Relaxed structures: P63mc GaN(11-20) on Fd-3m C(100)

2 cells of GaN(11-20) on 9 of C(100), with [1-10-1] along [011]; the film is strained by +3.0% and −3.1% in the plane and +0.5% along its normal. The learned potential PET-MAD placed the film on the substrate, for up to three pairs of terminations. DFT then relaxed up to 6 Å on each side of the interface, with the rest of the substrate held and the rest of the film rigid, and the same atoms of each slab alone.

The interface (144 C, 48 Ga, 18 H and 48 N atoms), relaxed in r2SCAN+rVV10:
258
Lattice="7.5494 0 0 0 7.5494 0 0 0 48" pbc="T T F"
H 2.271 1.26 7.336
H 4.787 1.26 7.336
H 7.304 1.26 7.336
H 2.271 3.776 7.336
H 4.787 3.776 7.336
H 7.304 3.776 7.336
H 2.271 6.293 7.336
H 4.787 6.293 7.336
H 7.304 6.293 7.336
H 1.154 1.255 8.101
H 3.671 1.255 8.101
H 6.187 1.255 8.101
H 1.154 3.772 8.101
H 3.671 3.772 8.101
H 6.187 3.772 8.101
H 1.154 6.288 8.101
H 3.671 6.288 8.101
H 6.187 6.288 8.101
C 0.148 1.259 8.353
C 2.665 1.259 8.353
C 5.181 1.259 8.353
C 0.148 3.775 8.353
C 2.665 3.775 8.353
C 5.181 3.775 8.353
C 0.148 6.292 8.353
C 2.665 6.292 8.353
C 5.181 6.292 8.353
C 2.511 0.001 9.188
C 5.028 0.001 9.188
C 7.544 0.001 9.188
C 2.511 2.517 9.188
C 5.028 2.517 9.188
C 7.544 2.517 9.188
C 2.511 5.034 9.188
C 5.028 5.034 9.188
C 7.544 5.034 9.188
C 1.256 0 10.087
C 3.773 0 10.087
C 6.289 0 10.087
C 1.256 2.517 10.087
C 3.773 2.517 10.087
C 6.289 2.517 10.087
C 1.256 5.033 10.087
C 3.773 5.033 10.087
C 6.289 5.033 10.087
C 1.259 1.258 10.97
C 3.775 1.258 10.97
C 6.292 1.258 10.97
C 1.259 3.775 10.97
C 3.775 3.775 10.97
C 6.292 3.775 10.97
C 1.259 6.291 10.97
C 3.775 6.291 10.97
C 6.292 6.291 10.97
C 0 1.258 11.858
C 2.516 1.258 11.858
C 5.033 1.258 11.858
C 0 3.774 11.858
C 2.516 3.774 11.858
C 5.033 3.774 11.858
C 0 6.291 11.858
C 2.516 6.291 11.858
C 5.033 6.291 11.858
C 0 0 12.744
C 2.517 0 12.744
C 5.033 0 12.744
C 0 2.517 12.744
C 2.517 2.517 12.744
C 5.033 2.517 12.744
C 0 5.033 12.744
C 2.517 5.033 12.744
C 5.033 5.033 12.744
C 1.258 0 13.634
C 3.775 0 13.634
C 6.291 0 13.634
C 1.258 2.517 13.634
C 3.775 2.517 13.634
C 6.291 2.517 13.634
C 1.258 5.033 13.634
C 3.775 5.033 13.634
C 6.291 5.033 13.634
C 1.258 1.258 14.524
C 3.775 1.258 14.524
C 6.291 1.258 14.524
C 1.258 3.775 14.524
C 3.775 3.775 14.524
C 6.291 3.775 14.524
C 1.258 6.291 14.524
C 3.775 6.291 14.524
C 6.291 6.291 14.524
C 0 1.258 15.413
C 2.517 1.258 15.413
C 5.033 1.258 15.413
C 0 3.775 15.413
C 2.517 3.775 15.413
C 5.033 3.775 15.413
C 0 6.291 15.413
C 2.517 6.291 15.413
C 5.033 6.291 15.413
C 0 0 16.303
C 2.517 0 16.303
C 5.033 0 16.303
C 0 2.517 16.303
C 2.517 2.517 16.303
C 5.033 2.517 16.303
C 0 5.033 16.303
C 2.517 5.033 16.303
C 5.033 5.033 16.303
C 1.258 0 17.193
C 3.775 0 17.193
C 6.291 0 17.193
C 1.258 2.517 17.193
C 3.775 2.517 17.193
C 6.291 2.517 17.193
C 1.258 5.033 17.193
C 3.775 5.033 17.193
C 6.291 5.033 17.193
C 1.262 1.256 18.066
C 3.775 1.257 18.108
C 6.279 1.258 18.071
C 1.27 3.775 18.066
C 3.781 3.773 18.111
C 6.288 3.771 18.074
C 1.263 6.296 18.066
C 3.778 6.293 18.108
C 6.279 6.293 18.068
C 7.541 1.263 18.899
C 0.012 3.775 18.9
C 7.537 6.301 18.894
C 2.513 1.261 19.002
C 5.034 1.251 19.026
C 2.52 3.775 19.009
C 5.043 3.766 19.021
C 2.518 6.289 19.003
C 5.038 6.289 19.023
C 7.519 0.017 19.742
C 0.016 2.509 19.747
C 0.009 5.048 19.72
C 2.495 2.518 19.916
C 5.069 2.497 19.937
C 2.497 5.037 19.917
C 5.075 5.028 19.928
C 2.472 7.547 19.893
C 5.052 7.543 19.957
C 1.133 0.004 20.66
C 1.181 2.514 20.734
C 6.429 2.533 20.729
C 6.42 5.032 20.693
C 1.16 5.051 20.707
C 6.385 0.012 20.793
C 3.752 2.523 20.863
C 3.818 4.983 20.874
C 3.742 7.528 20.88
C 0.799 3.802 21.52
C 6.775 3.805 21.513
C 0.796 6.308 21.513
C 0.882 1.229 21.556
C 6.827 1.332 21.647
C 6.768 6.264 21.559
C 3.705 1.27 21.698
C 3.655 6.212 21.711
C 3.796 3.739 21.769
Ga 5.476 3.634 22.922
Ga 2.116 3.938 22.882
N 3.138 6.13 22.922
N 6.187 6.151 22.869
N 3.712 1.253 23.002
Ga 1.564 7.393 23.006
N 6.395 1.64 23.068
Ga 5.274 0.167 23.417
Ga 0.122 1.794 24.55
N 1.618 3.147 24.62
Ga 3.389 2.363 24.695
N 4.718 3.788 24.718
Ga 7.006 6.186 24.67
N 0.889 0.008 24.772
Ga 3.953 5.547 24.772
N 5.236 6.894 25.09
Ga 1.43 4.249 26.235
N 7.232 5.047 26.233
N 3.422 1.311 26.308
N 6.629 1.925 26.254
Ga 5.836 3.674 26.286
N 2.785 5.658 26.286
Ga 2.034 7.444 26.296
Ga 5.201 0.58 26.458
N 0.941 0.02 27.893
Ga 0.164 1.793 27.873
Ga 3.298 2.43 27.897
N 1.538 3.203 27.879
N 4.723 3.8 27.884
Ga 3.926 5.561 27.886
Ga 7.101 6.164 27.866
N 5.335 6.944 27.964
Ga 5.202 0.524 29.485
N 3.437 1.311 29.485
N 6.608 1.916 29.485
Ga 5.82 3.681 29.485
Ga 1.427 4.299 29.485
N 7.211 5.086 29.485
N 2.833 5.69 29.485
Ga 2.045 7.455 29.485
N 0.946 0.028 31.084
Ga 0.158 1.793 31.084
Ga 3.315 2.412 31.085
N 1.549 3.199 31.085
N 4.72 3.803 31.084
Ga 3.932 5.568 31.084
Ga 7.089 6.186 31.085
N 5.324 6.974 31.085
Ga 5.202 0.524 32.684
N 3.437 1.311 32.684
N 6.608 1.916 32.684
Ga 5.82 3.681 32.684
Ga 1.427 4.299 32.684
N 7.211 5.086 32.684
N 2.833 5.69 32.684
Ga 2.045 7.455 32.684
N 0.946 0.028 34.283
Ga 0.158 1.793 34.283
Ga 3.315 2.412 34.284
N 1.549 3.199 34.284
N 4.72 3.803 34.283
Ga 3.932 5.568 34.283
Ga 7.089 6.186 34.284
N 5.324 6.974 34.284
Ga 5.202 0.524 35.883
N 3.437 1.311 35.883
N 6.608 1.916 35.883
Ga 5.82 3.681 35.883
Ga 1.427 4.299 35.883
N 7.211 5.086 35.883
N 2.833 5.69 35.883
Ga 2.045 7.455 35.883
N 0.957 0.026 37.485
Ga 0.169 1.794 37.458
Ga 3.315 2.423 37.457
N 1.547 3.211 37.485
N 4.731 3.801 37.485
Ga 3.944 5.569 37.458
Ga 7.09 6.198 37.457
N 5.322 6.985 37.485
Ga 5.188 0.538 39.116
N 3.433 1.312 39.081
N 6.607 1.913 39.082
Ga 5.833 3.668 39.118
Ga 1.413 4.313 39.116
N 7.208 5.087 39.081
N 2.832 5.687 39.082
Ga 2.058 7.443 39.118
Ga 0.389 1.762 40.457
Ga 3.283 2.643 40.457
Ga 4.164 5.537 40.457
Ga 7.058 6.417 40.457
N 0.936 0.005 40.677
N 1.527 3.192 40.677
N 4.711 3.78 40.677
N 5.301 6.967 40.677

The strained slab of P63mc GaN(11-20) alone (48 Ga and 48 N atoms), relaxed in r2SCAN+rVV10:
96
Lattice="7.5494 0 0 0 7.5494 0 0 0 30.72" pbc="T T F"
N 3.396 1.288 6.568
N 6.575 1.883 6.567
N 7.17 5.062 6.568
N 2.8 5.658 6.568
Ga 5.151 0.738 6.777
Ga 6.025 3.639 6.777
Ga 1.376 4.513 6.777
Ga 2.25 7.413 6.777
Ga 0.147 1.767 8.124
Ga 3.279 2.409 8.124
Ga 3.922 5.542 8.124
Ga 7.054 6.184 8.124
N 0.921 0.012 8.16
N 1.525 3.183 8.16
N 4.695 3.787 8.16
N 5.3 6.958 8.16
Ga 5.18 0.519 9.781
N 3.413 1.308 9.763
N 6.596 1.9 9.763
Ga 5.806 3.667 9.781
Ga 1.405 4.293 9.781
N 7.187 5.083 9.763
N 2.821 5.675 9.763
Ga 2.031 7.442 9.781
N 0.923 0.016 11.364
Ga 0.138 1.782 11.359
Ga 3.294 2.399 11.359
N 1.528 3.186 11.364
N 4.698 3.79 11.364
Ga 3.913 5.556 11.359
Ga 7.069 6.174 11.359
N 5.303 6.96 11.364
Ga 5.182 0.513 12.957
N 3.417 1.3 12.957
N 6.588 1.904 12.957
Ga 5.799 3.669 12.957
Ga 1.407 4.287 12.957
N 7.191 5.074 12.957
N 2.813 5.679 12.957
Ga 2.025 7.444 12.957
N 0.925 0.017 14.556
Ga 0.137 1.781 14.557
Ga 3.294 2.4 14.557
N 1.529 3.187 14.557
N 4.7 3.791 14.556
Ga 3.912 5.556 14.557
Ga 7.069 6.175 14.557
N 5.304 6.962 14.557
Ga 5.182 0.513 16.156
N 3.417 1.3 16.156
N 6.588 1.904 16.156
Ga 5.799 3.669 16.156
Ga 1.407 4.287 16.156
N 7.191 5.074 16.156
N 2.813 5.679 16.156
Ga 2.025 7.444 16.156
N 0.925 0.017 17.756
Ga 0.137 1.781 17.756
Ga 3.294 2.4 17.756
N 1.529 3.187 17.756
N 4.7 3.791 17.756
Ga 3.912 5.556 17.756
Ga 7.069 6.175 17.756
N 5.304 6.962 17.756
Ga 5.182 0.513 19.355
N 3.417 1.3 19.355
N 6.588 1.904 19.355
Ga 5.799 3.669 19.355
Ga 1.407 4.287 19.355
N 7.191 5.074 19.355
N 2.813 5.679 19.355
Ga 2.025 7.444 19.355
Ga 0.149 1.782 20.93
Ga 3.295 2.411 20.93
Ga 3.923 5.557 20.93
Ga 7.069 6.186 20.93
N 0.936 0.015 20.957
N 1.527 3.199 20.957
N 4.711 3.789 20.957
N 5.301 6.973 20.957
Ga 5.167 0.526 22.588
N 3.413 1.301 22.553
N 6.587 1.901 22.554
Ga 5.812 3.656 22.59
Ga 1.393 4.301 22.588
N 7.188 5.075 22.553
N 2.812 5.676 22.554
Ga 2.038 7.431 22.59
Ga 0.369 1.75 23.929
Ga 3.263 2.631 23.929
Ga 4.144 5.525 23.929
Ga 7.038 6.406 23.929
N 1.507 3.18 24.149
N 4.691 3.768 24.149
N 5.281 6.955 24.149
N 0.916 7.543 24.149
